Relaxed structures: Fm-3m BaO(100) on R-3m CaGa2As2(10-14)

5 cells of BaO(100) on 2 of CaGa2As2(10-14), with [011] along [1-210]; the film is strained by +1.9% and −2.8% in the plane and +0.4% along its normal. The learned potential PET-MAD placed the film on the substrate, for up to three pairs of terminations. DFT then relaxed up to 6 Å on each side of the interface, with the rest of the substrate held and the rest of the film rigid, and the same atoms of each slab alone.

The interface (32 As, 35 Ba, 16 Ca, 32 Ga and 35 O atoms), relaxed in r2SCAN+rVV10:
150
Lattice="3.9761 0 0 0 18.9646 0 0 0 56" pbc="T T F"
Ga 1.987 3.596 7.621
As 3.975 5.048 7.604
Ga 1.987 13.078 7.621
As 3.975 14.53 7.604
As 3.974 9.4 7.722
As 3.974 18.883 7.722
Ca 1.985 7.285 7.762
Ca 1.985 16.767 7.762
Ga 1.987 1.243 8.288
Ga 1.987 10.726 8.288
Ga 0.003 5.274 10.179
Ga 0.003 14.756 10.179
As 1.99 6.713 10.675
Ca 0 8.961 10.714
As 1.99 16.195 10.675
Ca 0 18.443 10.714
As 1.99 1.693 10.825
As 1.99 11.176 10.825
Ga 0.001 3.135 11.336
Ga 0.001 12.618 11.336
Ga 1.988 6.947 13.167
Ga 1.988 16.43 13.167
As 0 8.395 13.678
As 0 17.877 13.678
Ca 1.988 1.146 13.754
As 0 3.379 13.83
Ca 1.988 10.628 13.754
As 0 12.862 13.83
Ga 1.988 4.827 14.341
Ga 1.988 14.309 14.341
Ga 0 8.614 16.18
Ga 0 18.097 16.18
As 1.988 0.58 16.691
As 1.988 10.062 16.691
Ca 0 2.813 16.767
As 1.988 5.047 16.843
Ca 0 12.296 16.767
As 1.988 14.529 16.843
Ga 0 6.494 17.353
Ga 0 15.977 17.353
Ga 1.988 0.799 19.193
Ga 1.988 10.282 19.193
As 0 2.247 19.704
As 0 11.729 19.704
Ca 1.988 4.481 19.78
Ca 1.988 13.963 19.78
As 0 6.714 19.856
As 0 16.196 19.856
Ga 1.988 8.162 20.366
Ga 1.988 17.644 20.366
Ga 0 2.467 22.206
Ga 0 11.949 22.206
As 1.988 3.914 22.717
As 1.988 13.397 22.717
Ca 0 6.148 22.793
Ca 0 15.63 22.793
As 1.988 8.381 22.868
As 1.988 17.863 22.868
Ga 0 0.346 23.379
Ga 0 9.829 23.379
Ga 1.989 4.143 25.188
Ga 1.988 13.664 25.227
As 0.002 5.575 25.694
Ca 1.989 7.81 25.712
As 0 10.056 25.816
As 3.976 15.022 25.885
Ca 1.988 17.296 25.944
As 0 0.579 25.952
Ga 1.988 2.047 26.348
Ga 1.988 11.505 26.277
Ga 0.005 5.99 28.137
Ga 3.975 15.277 28.464
As 1.994 7.433 28.572
Ca 0.002 9.433 28.598
As 1.985 2.527 28.817
As 1.988 11.6 28.781
As 1.987 16.753 28.871
Ca 3.973 0.295 29.179
Ga 3.971 3.984 29.495
Ga 3.976 12.831 29.573
O 3.973 4.315 31.445
O 3.972 0.635 31.52
O 3.975 12.416 31.522
Ba 1.985 14.412 31.547
Ba 1.901 6.52 31.579
Ba 1.989 10.306 31.787
Ba 1.984 2.475 31.887
O 0.005 8.475 31.925
Ba 1.982 17.794 31.972
O 3.973 16.018 32.236
O 1.972 6.438 34.443
Ba 3.97 12.274 34.449
Ba 3.958 4.632 34.534
Ba 3.956 8.415 34.527
O 1.977 10.331 34.482
O 1.976 2.738 34.592
O 1.98 14.047 34.623
Ba 3.967 0.784 34.669
Ba 3.967 15.916 34.681
O 1.979 18.02 34.684
O 3.965 0.823 37.346
Ba 1.977 2.72 37.346
O 3.965 4.616 37.346
Ba 1.977 6.512 37.346
O 3.965 8.409 37.346
Ba 1.977 10.306 37.346
O 3.965 12.202 37.346
Ba 1.977 14.098 37.346
O 3.965 15.995 37.346
Ba 1.977 17.891 37.346
Ba 3.965 0.823 40.116
O 1.977 2.72 40.116
Ba 3.965 4.616 40.116
O 1.977 6.512 40.116
Ba 3.965 8.409 40.116
O 1.977 10.306 40.116
Ba 3.965 12.202 40.116
O 1.977 14.098 40.116
Ba 3.965 15.995 40.116
O 1.977 17.891 40.116
O 3.965 0.823 42.886
Ba 1.977 2.72 42.886
O 3.965 4.616 42.886
Ba 1.977 6.512 42.886
O 3.965 8.409 42.886
Ba 1.977 10.306 42.886
O 3.965 12.202 42.886
Ba 1.977 14.098 42.886
O 3.965 15.995 42.886
Ba 1.977 17.891 42.886
Ba 3.967 0.828 45.672
O 1.97 2.726 45.734
Ba 3.967 4.621 45.672
O 1.97 6.519 45.734
Ba 3.967 8.414 45.672
O 1.97 10.312 45.734
Ba 3.967 12.207 45.672
O 1.97 14.105 45.734
Ba 3.967 16 45.672
O 1.97 17.898 45.734
O 3.961 0.817 48.266
O 3.961 4.61 48.266
O 3.961 8.403 48.266
O 3.961 12.196 48.266
O 3.961 15.989 48.266
Ba 1.976 2.719 48.41
Ba 1.976 6.512 48.41
Ba 1.976 10.305 48.41
Ba 1.976 14.098 48.41
Ba 1.976 17.891 48.41

The strained slab of Fm-3m BaO(100) alone (35 Ba and 35 O atoms), relaxed in r2SCAN+rVV10:
70
Lattice="3.9761 0 0 0 18.9646 0 0 0 30.24" pbc="T T F"
Ba 1.983 2.762 6.838
Ba 1.982 6.555 6.838
Ba 1.969 10.348 6.837
Ba 1.977 14.141 6.839
Ba 1.982 17.934 6.837
O 3.963 0.86 6.978
O 3.963 4.653 6.979
O 3.967 8.447 6.979
O 3.968 12.239 6.979
O 3.966 16.032 6.979
O 1.979 2.763 9.489
O 1.979 6.556 9.489
O 1.976 10.349 9.491
O 1.977 14.142 9.49
O 1.979 17.935 9.49
Ba 3.97 0.865 9.573
Ba 3.969 4.658 9.573
Ba 3.965 8.451 9.573
Ba 3.962 12.243 9.574
Ba 3.969 16.037 9.573
O 3.967 0.865 12.357
Ba 1.979 2.761 12.357
O 3.967 4.658 12.357
Ba 1.979 6.554 12.357
O 3.967 8.451 12.357
Ba 1.979 10.347 12.357
O 3.967 12.244 12.357
Ba 1.979 14.14 12.357
O 3.967 16.037 12.357
Ba 1.979 17.933 12.357
Ba 3.967 0.865 15.127
O 1.979 2.761 15.127
Ba 3.967 4.658 15.127
O 1.979 6.554 15.127
Ba 3.967 8.451 15.127
O 1.979 10.347 15.127
Ba 3.967 12.244 15.127
O 1.979 14.14 15.127
Ba 3.967 16.037 15.127
O 1.979 17.933 15.127
O 3.967 0.865 17.898
Ba 1.979 2.761 17.898
O 3.967 4.658 17.898
Ba 1.979 6.554 17.898
O 3.967 8.451 17.898
Ba 1.979 10.347 17.898
O 3.967 12.244 17.898
Ba 1.979 14.14 17.898
O 3.967 16.037 17.898
Ba 1.979 17.933 17.898
Ba 3.969 0.87 20.683
O 1.972 2.768 20.745
Ba 3.969 4.663 20.683
O 1.972 6.561 20.745
Ba 3.969 8.456 20.683
O 1.972 10.354 20.745
Ba 3.969 12.249 20.683
O 1.972 14.146 20.745
Ba 3.969 16.042 20.683
O 1.972 17.939 20.745
O 3.963 0.859 23.278
O 3.963 4.652 23.278
O 3.963 8.444 23.278
O 3.963 12.237 23.278
O 3.963 16.03 23.278
Ba 1.979 2.761 23.421
Ba 1.979 6.554 23.421
Ba 1.979 10.347 23.421
Ba 1.979 14.14 23.421
Ba 1.979 17.933 23.421
